Relaxed structures: AgIn with Au on 5 of 10 Ag sites

The cell and atoms relaxed within their starting symmetry. The learned potential PET-MAD chose the sites of any additives.

The crystal (Ag5Au5In10), relaxed in r2SCAN:
20
Lattice="7.1279 0.2222 0.093 -2.7154 6.6216 0.6595 -1.4043 0.184 9.0071" pbc="T T T"
In 2.607 4.364 0.988
Au 3.472 1.795 1.516
Ag -1.153 3.096 1.73
In 5.853 0.326 2.033
In -0.502 5.894 2.119
In 1.014 2.001 3.241
Au 1.565 4.721 3.673
In 4.218 3.274 4.011
Ag 3.268 0.445 4.26
Au -2.091 5.712 4.417
Au 2.145 2.651 5.92
In -0.461 3.972 5.997
In 0.535 0.428 6.196
In 2.59 5.49 6.221
Ag 4.948 1.749 6.346
In 2.928 0.762 8.096
Ag 3.454 3.633 8.243
Au -1.263 4.944 8.59
In -0.583 2.216 8.842
Ag 3.113 6.386 9.047
